Relaxed structures: R-3m Ba2NF(10-14) on Fd-3m Si(100)

1 cell of Ba2NF(10-14) on 2 of Si(100), with [1-210] along [011]; the film is strained by −3.4% and −4.2% in the plane and +3.3% along its normal. The learned potential PET-MAD placed the film on the substrate, for up to three pairs of terminations. DFT then relaxed up to 6 Å on each side of the interface, with the rest of the substrate held and the rest of the film rigid, and the same atoms of each slab alone.

The interface (16 Ba, 8 F, 4 H, 8 N and 34 Si atoms), relaxed in r2SCAN+rVV10:
70
Lattice="3.8403 0 0 0 7.6806 0 0 0 60.48" pbc="T T F"
H 1.923 1.66 7.15
H 1.923 5.5 7.15
H 1.915 3.691 8.3
H 1.915 7.531 8.3
Si 1.92 2.223 8.524
Si 1.92 6.063 8.524
Si 3.839 1.895 9.815
Si 3.839 5.736 9.815
Si 0 3.818 11.172
Si 0 7.658 11.172
Si 1.92 0.002 12.528
Si 1.92 3.842 12.528
Si 1.92 1.92 13.882
Si 1.92 5.76 13.882
Si 0 1.92 15.24
Si 0 5.76 15.24
Si 0 0 16.598
Si 0 3.84 16.598
Si 1.92 0 17.956
Si 1.92 3.84 17.956
Si 1.92 1.92 19.313
Si 1.92 5.76 19.313
Si 0 1.92 20.671
Si 0 5.76 20.671
Si 0 0 22.029
Si 0 3.84 22.029
Si 1.92 0 23.387
Si 1.92 3.84 23.387
Si 1.92 1.92 24.744
Si 1.92 5.76 24.744
Si 0 1.931 26.116
Si 0 5.749 26.105
Si 3.839 7.668 27.45
Si 3.839 3.853 27.505
Si 1.919 0.02 28.828
Si 1.919 3.822 28.914
Si 1.918 1.863 30.219
Si 1.917 5.824 30.247
Ba 3.837 3.82 32.021
N 1.917 5.847 31.972
Ba 3.837 0.025 32.362
F 1.917 3.092 33.639
Ba 1.916 5.523 34.977
N 3.835 7.419 35.177
Ba 1.915 1.518 35.645
F 3.836 3.762 35.911
Ba 3.835 7.331 38.421
Ba 3.833 3.21 38.488
F 1.916 5.293 38.622
N 1.918 1.487 38.666
Ba 1.915 1.541 41.337
Ba 1.913 5.101 41.404
F 3.836 7.184 41.538
N 3.838 3.377 41.582
Ba 3.835 3.432 44.252
Ba 3.833 6.991 44.319
F 1.916 1.394 44.454
N 1.918 5.268 44.498
Ba 1.913 1.201 47.235
Ba 1.915 5.323 47.168
F 3.836 3.284 47.369
N 3.838 7.159 47.413
Ba 3.831 7.131 50.115
Ba 3.827 3.113 50.297
N 1.916 1.26 50.391
F 1.913 5.154 50.522
N 3.831 3.214 52.871
Ba 1.915 1.3 52.978
F 3.835 6.91 53.043
Ba 1.902 4.858 53.328

The strained slab of R-3m Ba2NF(10-14) alone (16 Ba, 8 F and 8 N atoms), relaxed in r2SCAN+rVV10:
32
Lattice="3.8403 0 0 0 7.6806 0 0 0 34.56" pbc="T T F"
Ba 3.827 3.64 6.829
Ba 3.826 7.173 7.167
F 1.907 1.614 7.317
N 1.907 5.303 7.387
Ba 1.906 5.4 9.946
Ba 1.906 1.429 9.995
F 3.826 3.421 9.955
N 3.826 7.329 9.995
Ba 3.825 7.35 12.811
Ba 3.823 3.229 12.878
F 1.906 5.312 13.012
N 1.908 1.505 13.056
Ba 1.905 1.56 15.726
Ba 1.903 5.12 15.793
F 3.826 7.203 15.928
N 3.828 3.396 15.972
Ba 3.825 3.451 18.642
Ba 3.823 7.01 18.709
F 1.906 1.413 18.844
N 1.908 5.287 18.888
Ba 1.903 1.22 21.625
Ba 1.905 5.342 21.558
F 3.826 3.303 21.759
N 3.828 7.177 21.803
Ba 3.821 7.15 24.505
Ba 3.817 3.132 24.687
N 1.906 1.278 24.78
F 1.903 5.173 24.912
N 3.821 3.232 27.261
Ba 1.905 1.319 27.368
F 3.825 6.929 27.433
Ba 1.891 4.877 27.718
